Relaxed structures: P-3m1 ZrTe2(0001) on P42/mnm SnO2(100)

8 cells of ZrTe2(0001) on 7 of SnO2(100), with [14-50] along [02-1]; the film is strained by +1.8% and −5.0% in the plane and +1.5% along its normal. The learned potential PET-MAD placed the film on the substrate, for up to three pairs of terminations. DFT then relaxed up to 6 Å on each side of the interface, with the rest of the substrate held and the rest of the film rigid, and the same atoms of each slab alone.

The interface (112 O, 56 Sn, 32 Te and 16 Zr atoms), relaxed in r2SCAN+rVV10:
216
Lattice="3.2048 9.5039 0 -9.6145 4.7519 0 0 0 46.08" pbc="T T F"
O -3.206 1.725 7.032
O -0.001 1.725 7.032
O -6.411 6.477 7.032
O -3.206 6.477 7.032
O -0.001 6.477 7.032
O -6.411 11.229 7.032
O -3.206 11.229 7.032
Sn -1.604 2.321 8.067
Sn -8.013 7.073 8.067
Sn -4.808 7.073 8.067
Sn -1.603 7.073 8.067
Sn 1.601 7.073 8.067
Sn -4.808 11.825 8.067
Sn -1.603 11.825 8.067
O -6.41 3.425 8.926
O -3.205 3.425 8.926
O 0 3.425 8.926
O -6.41 8.177 8.926
O -3.205 8.177 8.926
O 0 8.177 8.926
O -6.41 12.929 8.926
O -1.604 0.973 9.584
O -8.013 5.725 9.584
O -4.809 5.725 9.584
O -1.604 5.725 9.584
O 1.601 5.725 9.584
O -4.809 10.477 9.584
O -1.604 10.477 9.584
Sn -0.001 0.005 10.468
Sn -6.411 4.757 10.468
Sn -3.206 4.757 10.468
Sn -0.001 4.757 10.468
Sn -6.411 9.509 10.468
Sn -3.206 9.509 10.468
Sn -0.001 9.509 10.468
O -4.809 3.822 11.376
O -1.604 3.822 11.376
O -8.013 8.574 11.376
O -4.809 8.574 11.376
O -1.604 8.574 11.376
O 1.601 8.574 11.376
O -4.809 13.326 11.376
O 0 1.451 11.928
O -6.41 6.203 11.928
O -3.205 6.203 11.928
O 0 6.203 11.928
O -6.41 10.955 11.928
O -3.205 10.955 11.928
O 0 10.955 11.928
Sn -4.807 2.376 12.84
Sn -1.602 2.376 12.84
Sn -8.012 7.128 12.84
Sn -4.807 7.128 12.84
Sn -1.602 7.128 12.84
Sn 1.602 7.128 12.84
Sn -4.807 11.88 12.84
O -6.41 3.3 13.764
O -3.205 3.3 13.764
O 0 3.3 13.764
O -6.41 8.052 13.764
O -3.205 8.052 13.764
O 0 8.052 13.764
O -6.41 12.803 13.764
O -1.602 0.923 14.293
O -8.012 5.676 14.293
O -4.807 5.676 14.293
O -1.602 5.675 14.293
O 1.602 5.676 14.293
O -4.807 10.427 14.293
O -1.602 10.427 14.293
Sn 0 0 15.216
Sn -6.41 4.752 15.216
Sn -3.205 4.752 15.216
Sn 0 4.752 15.216
Sn -6.41 9.504 15.216
Sn -3.205 9.504 15.216
Sn 0 9.504 15.216
O -4.807 3.828 16.14
O -1.602 3.828 16.14
O -8.012 8.58 16.14
O -4.807 8.58 16.14
O -1.602 8.58 16.14
O 1.602 8.58 16.14
O -4.807 13.332 16.14
O 0 1.452 16.669
O -6.41 6.204 16.669
O -3.205 6.204 16.669
O 0 6.204 16.669
O -6.41 10.956 16.669
O -3.205 10.956 16.669
O 0 10.956 16.669
Sn -4.807 2.376 17.592
Sn -1.602 2.376 17.592
Sn -8.012 7.128 17.592
Sn -4.807 7.128 17.592
Sn -1.602 7.128 17.592
Sn 1.602 7.128 17.592
Sn -4.807 11.88 17.592
O -6.41 3.3 18.516
O -3.205 3.3 18.516
O 0 3.3 18.516
O -6.41 8.052 18.516
O -3.205 8.052 18.516
O 0 8.052 18.516
O -6.41 12.803 18.516
O -1.602 0.923 19.045
O -8.012 5.676 19.045
O -4.807 5.676 19.045
O -1.602 5.675 19.045
O 1.602 5.676 19.045
O -4.807 10.427 19.045
O -1.602 10.427 19.045
Sn 0 0 19.968
Sn -6.41 4.752 19.968
Sn -3.205 4.752 19.968
Sn 0 4.752 19.968
Sn -6.41 9.504 19.968
Sn -3.205 9.504 19.968
Sn 0 9.504 19.968
O -4.805 3.824 20.881
O -1.601 3.825 20.887
O -8.013 8.578 20.89
O -4.807 8.578 20.889
O -1.603 8.578 20.888
O 1.6 8.577 20.882
O -4.807 13.328 20.877
O 0.004 1.437 21.448
O -6.409 6.19 21.448
O -3.207 6.195 21.443
O -0.006 6.193 21.438
O -6.415 10.94 21.433
O -3.201 10.942 21.432
O 0.007 10.943 21.439
Sn -4.803 2.377 22.331
Sn -1.599 2.381 22.343
Sn -8.01 7.136 22.348
Sn -4.806 7.138 22.349
Sn -1.606 7.136 22.345
Sn 1.596 7.13 22.332
Sn -4.808 11.879 22.324
O -3.202 3.349 23.232
O 0 3.349 23.243
O -6.408 3.35 23.203
O -6.409 8.104 23.245
O -0.002 8.104 23.233
O -6.413 12.856 23.201
O -3.203 8.105 23.251
O -1.6 1.058 23.904
O -8.015 5.812 23.91
O -4.807 5.809 23.9
O -1.602 5.805 23.895
O 1.598 5.809 23.888
O -4.807 10.563 23.879
O -1.596 10.561 23.887
Sn -6.416 4.68 24.715
Sn -3.209 4.694 24.738
Sn -0.002 4.701 24.746
Sn 0.007 9.449 24.742
Sn -6.408 9.47 24.739
Sn -3.197 9.476 24.745
Sn -6.412 14.178 24.718
O -8.016 4.001 25.718
O -4.824 4.057 25.759
O -1.609 4.099 25.797
O 1.612 8.79 25.755
O -8.006 8.854 25.789
O -4.801 8.877 25.791
O -1.593 8.865 25.796
Te 0.138 3.775 28.636
Te -7.852 4.981 28.634
Te -1.456 7.306 28.588
Te -5.472 7.908 28.616
Te 0.943 10.322 28.59
Te -3.051 10.896 28.557
Te -7.057 11.479 28.557
Te -3.839 4.379 28.654
Zr -0.118 1.547 30.409
Zr -4.124 2.139 30.393
Zr -5.712 5.695 30.441
Zr 0.69 8.069 30.356
Zr -3.313 8.658 30.367
Zr -7.312 9.251 30.401
Zr -4.922 12.232 30.365
Zr -1.7 5.101 30.452
Te -1.976 2.875 32.219
Te -5.986 3.464 32.198
Te 0.461 5.875 32.2
Te -3.565 6.472 32.218
Te -7.586 7.054 32.218
Te 2.834 8.813 32.171
Te -1.163 9.413 32.167
Te -5.156 10.02 32.175
Te 0.167 3.622 35.378
Te -3.839 4.216 35.378
Te -7.845 4.81 35.378
Te -1.435 7.186 35.378
Te -5.441 7.78 35.378
Te 0.968 10.156 35.378
Te -3.038 10.75 35.378
Te -7.044 11.344 35.378
Zr -0.094 1.393 37.172
Zr -1.697 4.957 37.172
Zr -5.702 5.551 37.172
Zr 0.707 7.927 37.172
Zr -3.299 8.521 37.172
Zr -7.305 9.115 37.172
Zr -0.895 11.491 37.172
Zr -4.901 12.085 37.172
Te -1.949 2.746 38.973
Te -5.955 3.34 38.973
Te 0.455 5.716 38.973
Te -3.551 6.31 38.973
Te -7.557 6.904 38.973
Te 2.858 8.686 38.973
Te -1.148 9.28 38.973
Te -5.154 9.874 38.973

The strained slab of P-3m1 ZrTe2(0001) alone (32 Te and 16 Zr atoms), relaxed in r2SCAN+rVV10:
48
Lattice="3.2048 9.5039 0 -9.6145 4.7519 0 0 0 24" pbc="T T F"
Te 0.146 3.76 6.778
Te -3.859 4.354 6.777
Te -7.865 4.949 6.778
Te -1.455 7.325 6.778
Te -5.462 7.92 6.778
Te 0.948 10.294 6.777
Te -3.058 10.888 6.778
Te -7.063 11.482 6.778
Zr -0.113 1.537 8.578
Zr -4.116 2.126 8.579
Zr -1.716 5.1 8.579
Zr -5.719 5.691 8.578
Zr 0.694 8.066 8.58
Zr -3.315 8.664 8.579
Zr -7.32 9.255 8.579
Zr -4.919 12.228 8.579
Te -1.97 2.889 10.376
Te -5.977 3.483 10.376
Te 0.432 5.859 10.377
Te -3.573 6.454 10.377
Te -7.579 7.047 10.375
Te 2.838 8.83 10.376
Te -1.169 9.423 10.377
Te -5.176 10.017 10.376
Te 0.183 3.621 13.628
Te -3.823 4.215 13.628
Te -7.829 4.809 13.628
Te -1.42 7.185 13.628
Te -5.426 7.779 13.628
Te 0.984 10.155 13.628
Te -3.022 10.749 13.628
Te -7.028 11.343 13.628
Zr -0.078 1.392 15.422
Zr -1.681 4.956 15.422
Zr -5.687 5.55 15.422
Zr 0.723 7.926 15.422
Zr -3.283 8.52 15.422
Zr -7.289 9.114 15.422
Zr -0.88 11.49 15.422
Zr -4.886 12.084 15.422
Te -1.933 2.745 17.223
Te -5.939 3.339 17.223
Te 0.471 5.715 17.223
Te -3.536 6.309 17.223
Te -7.542 6.903 17.223
Te 2.874 8.685 17.223
Te -1.132 9.279 17.223
Te -5.138 9.873 17.223
